Relaxed structures from a DFT study of AlMe3 adsorbed on bare Re(0001)

They can include metastable forms and reference structures, such as a clean host or a free molecule. Learned potentials proposed many of the starting structures, and made any amorphous part.

A slab (AlC3H9Re64), relaxed in r2SCAN+rVV10 with the first 32 atoms held:
77
Lattice="11.0061 0 0 -5.503 9.5315 0 0 0 28" pbc="T T F"
Re 0 1.589 5
Re 2.752 1.589 5
Re 5.503 1.589 5
Re 8.255 1.589 5
Re -1.376 3.971 5
Re 1.376 3.971 5
Re 4.127 3.971 5
Re 6.879 3.971 5
Re -2.752 6.354 5
Re 0 6.354 5
Re 2.752 6.354 5
Re 5.503 6.354 5
Re -4.127 8.737 5
Re -1.376 8.737 5
Re 1.376 8.737 5
Re 4.127 8.737 5
Re 1.376 0.794 7.226
Re 4.127 0.794 7.226
Re 6.879 0.794 7.226
Re 9.63 0.794 7.226
Re 0 3.177 7.226
Re 2.752 3.177 7.226
Re 5.503 3.177 7.226
Re 8.255 3.177 7.226
Re -1.376 5.56 7.226
Re 1.376 5.56 7.226
Re 4.127 5.56 7.226
Re 6.879 5.56 7.226
Re -2.752 7.943 7.226
Re 0 7.943 7.226
Re 2.752 7.943 7.226
Re 5.503 7.943 7.226
Re -0.007 1.591 9.515
Re 2.749 1.583 9.498
Re 5.506 1.593 9.513
Re 8.255 1.589 9.523
Re -1.383 3.968 9.514
Re 1.376 3.984 9.54
Re 4.123 3.984 9.542
Re 6.882 3.97 9.518
Re 0.007 6.348 9.519
Re 5.491 6.348 9.52
Re -2.754 6.357 9.498
Re -4.129 8.743 9.514
Re -1.378 8.743 9.511
Re 1.375 8.746 9.506
Re 4.127 8.746 9.508
Re 2.748 6.334 9.564
Re 1.377 0.796 11.608
Re 4.124 0.797 11.602
Re 6.877 0.796 11.608
Re 9.634 0.798 11.617
Re 2.755 3.125 11.595
Re -0.003 3.167 11.591
Re 5.512 3.17 11.594
Re 8.259 3.171 11.603
Re -1.392 5.558 11.583
Re 6.895 5.558 11.587
Re -2.751 7.94 11.61
Re -0.018 7.959 11.58
Re 2.752 7.972 11.568
Re 5.522 7.958 11.584
Re 1.326 5.59 11.729
Re 4.17 5.59 11.72
Al 2.759 4.747 13.742
H 4.658 7.071 14.004
C 1.05 5.98 14.087
C 4.443 6.002 14.082
H 0.97 7.07 14.097
H 0.071 5.542 14.282
H 5.348 5.477 14.387
H 3.646 2.653 14.973
H 1.586 5.785 15.043
H 3.809 5.995 14.996
H 1.889 2.711 15.07
C 2.793 3.323 15.101
H 2.864 3.761 16.105

A slab (AlC3H9Re64), relaxed in r2SCAN+rVV10 with the first 32 atoms held:
77
Lattice="11.0061 0 0 -5.503 9.5315 0 0 0 28" pbc="T T F"
Re 0 1.589 5
Re 2.752 1.589 5
Re 5.503 1.589 5
Re 8.255 1.589 5
Re -1.376 3.971 5
Re 1.376 3.971 5
Re 4.127 3.971 5
Re 6.879 3.971 5
Re -2.752 6.354 5
Re 0 6.354 5
Re 2.752 6.354 5
Re 5.503 6.354 5
Re -4.127 8.737 5
Re -1.376 8.737 5
Re 1.376 8.737 5
Re 4.127 8.737 5
Re 1.376 0.794 7.226
Re 4.127 0.794 7.226
Re 6.879 0.794 7.226
Re 9.63 0.794 7.226
Re 0 3.177 7.226
Re 2.752 3.177 7.226
Re 5.503 3.177 7.226
Re 8.255 3.177 7.226
Re -1.376 5.56 7.226
Re 1.376 5.56 7.226
Re 4.127 5.56 7.226
Re 6.879 5.56 7.226
Re -2.752 7.943 7.226
Re 0 7.943 7.226
Re 2.752 7.943 7.226
Re 5.503 7.943 7.226
Re -0.012 1.586 9.541
Re 2.751 1.583 9.511
Re 5.497 1.583 9.506
Re -1.386 3.962 9.546
Re 1.377 3.976 9.497
Re 4.121 3.97 9.509
Re 6.885 3.97 9.518
Re -2.75 6.359 9.515
Re -0.006 6.357 9.515
Re 2.746 6.353 9.513
Re 5.5 6.354 9.498
Re -4.123 8.735 9.517
Re -1.375 8.736 9.523
Re 1.368 8.733 9.509
Re 4.126 8.751 9.518
Re 8.27 1.601 9.564
Re 1.39 0.787 11.591
Re 4.126 0.794 11.609
Re 6.855 0.782 11.576
Re 0.052 3.198 11.6
Re 2.751 3.179 11.597
Re 5.478 3.181 11.58
Re -1.368 5.571 11.594
Re 1.378 5.563 11.605
Re 4.131 5.558 11.608
Re 6.871 5.578 11.584
Re -2.744 7.941 11.604
Re 0 7.937 11.614
Re 2.745 7.92 11.583
Re 5.511 7.928 11.584
Re 9.629 0.741 11.718
Re 8.204 3.205 11.71
H 7.065 3.703 13.736
Al -1.321 2.371 13.758
C 9.469 0.263 14.053
H 3.066 9.173 14.077
C 7.911 3.224 14.252
H 4.838 9.176 14.268
H 0.532 3.965 14.712
H 7.446 2.42 14.834
H 0.983 2.277 14.948
C 0.14 2.973 14.946
H 8.29 4.003 14.923
H 9.348 0.84 15.001
H -0.266 3.02 15.965

A slab (AlC3H9Re64), relaxed in rev-vdW-DF2 with the first 32 atoms held:
77
Lattice="11.06 0 0 -5.53 9.5782 0 0 0 28.1372" pbc="T T F"
Re 0 1.597 5.024
Re 2.765 1.597 5.024
Re 5.53 1.597 5.024
Re 8.295 1.597 5.024
Re -1.383 3.99 5.024
Re 1.383 3.99 5.024
Re 4.147 3.99 5.024
Re 6.913 3.99 5.024
Re -2.766 6.385 5.024
Re 0 6.385 5.024
Re 2.766 6.385 5.024
Re 5.53 6.385 5.024
Re -4.147 8.78 5.024
Re -1.383 8.78 5.024
Re 1.383 8.78 5.024
Re 4.147 8.78 5.024
Re 1.383 0.798 7.261
Re 4.147 0.798 7.261
Re 6.913 0.798 7.261
Re 9.677 0.798 7.261
Re 0 3.193 7.261
Re 2.765 3.193 7.261
Re 5.53 3.193 7.261
Re 8.295 3.193 7.261
Re -1.383 5.587 7.261
Re 1.383 5.587 7.261
Re 4.147 5.587 7.261
Re 6.913 5.587 7.261
Re -2.766 7.982 7.261
Re 0 7.982 7.261
Re 2.765 7.982 7.261
Re 5.53 7.982 7.261
Re 5.526 1.596 9.545
Re 6.911 3.994 9.545
Re -0.006 1.581 9.597
Re 2.76 1.594 9.552
Re 8.303 1.591 9.554
Re -1.381 3.998 9.553
Re 1.379 3.998 9.552
Re 4.143 3.993 9.55
Re -2.763 6.389 9.559
Re -0.002 6.386 9.566
Re 2.757 6.385 9.553
Re 5.529 6.391 9.552
Re -4.163 8.789 9.601
Re -1.385 8.776 9.559
Re 1.377 8.775 9.553
Re 4.158 8.792 9.597
Re 4.17 0.798 11.644
Re 6.893 0.8 11.635
Re 0.004 3.218 11.637
Re 2.779 3.211 11.643
Re 8.284 3.209 11.635
Re 4.138 5.566 11.643
Re 6.923 5.568 11.644
Re 2.745 7.966 11.637
Re 1.439 0.835 11.714
Re 5.53 3.193 11.661
Re -1.379 5.587 11.664
Re 1.382 5.587 11.671
Re 5.526 7.914 11.714
Re -2.744 7.97 11.652
Re 0.002 7.979 11.664
Re 9.62 0.832 11.759
Al 0.001 -0.001 13.772
H 2.38 1.483 13.847
H 5.436 6.776 13.847
C 9.273 1.033 14.184
H 8.283 0.565 14.275
H 9.185 2.123 14.275
C 1.558 1.059 14.46
C 5.391 7.7 14.461
H 1.139 1.924 15.002
H 4.431 7.631 15
H 2.064 0.374 15.162
H 9.761 0.75 15.157
H 6.236 7.604 15.164

A slab (AlC3H9Re64), relaxed in vdW-DF2 with the first 32 atoms held:
77
Lattice="11.3362 0 0 -5.6681 9.8175 0 0 0 28.84" pbc="T T F"
Re 0 1.637 5.15
Re 2.835 1.637 5.15
Re 5.668 1.637 5.15
Re 8.503 1.637 5.15
Re -1.417 4.09 5.15
Re 1.417 4.09 5.15
Re 4.251 4.09 5.15
Re 7.085 4.09 5.15
Re -2.835 6.545 5.15
Re 0 6.545 5.15
Re 2.835 6.545 5.15
Re 5.668 6.545 5.15
Re -4.251 8.999 5.15
Re -1.417 8.999 5.15
Re 1.417 8.999 5.15
Re 4.251 8.999 5.15
Re 1.417 0.818 7.443
Re 4.251 0.818 7.443
Re 7.085 0.818 7.443
Re 9.919 0.818 7.443
Re 0 3.272 7.443
Re 2.835 3.272 7.443
Re 5.668 3.272 7.443
Re 8.503 3.272 7.443
Re -1.417 5.727 7.443
Re 1.417 5.727 7.443
Re 4.251 5.727 7.443
Re 7.085 5.727 7.443
Re -2.835 8.181 7.443
Re 0 8.181 7.443
Re 2.835 8.181 7.443
Re 5.668 8.181 7.443
Re 2.828 1.632 9.8
Re 5.664 1.637 9.788
Re 8.516 1.627 9.811
Re -1.416 4.097 9.794
Re 1.415 4.097 9.793
Re 4.248 4.094 9.801
Re 7.083 4.095 9.793
Re -2.833 6.55 9.801
Re -0.001 6.545 9.809
Re 2.827 6.545 9.795
Re 5.668 6.543 9.785
Re -4.259 9.011 9.835
Re -1.418 8.997 9.803
Re 1.411 8.996 9.796
Re 4.254 9.018 9.837
Re -0.01 1.617 9.853
Re 4.267 0.818 11.937
Re 7.07 0.817 11.927
Re 0.006 3.301 11.926
Re 2.846 3.284 11.932
Re 8.491 3.288 11.924
Re 4.253 5.726 11.944
Re 7.086 5.724 11.944
Re -2.817 8.168 11.944
Re 2.822 8.165 11.93
Re 1.457 0.838 12.016
Re 5.668 3.27 11.952
Re -1.417 5.725 11.954
Re 1.42 5.727 11.961
Re 5.668 8.131 11.96
Re 0.002 8.178 11.952
Re 9.881 0.837 12.098
Al 5.666 9.771 14.249
H 2.321 1.583 14.387
C 9.547 1.106 14.612
H 9.426 2.188 14.597
H 8.577 0.624 14.721
C 1.573 1.03 14.96
H 6.164 7.316 15.152
H 4.429 7.644 15.234
C 5.42 8.095 15.33
H 2.13 0.311 15.569
H 10.048 0.924 15.583
H 1.104 1.776 15.614
H 5.54 8.42 16.374
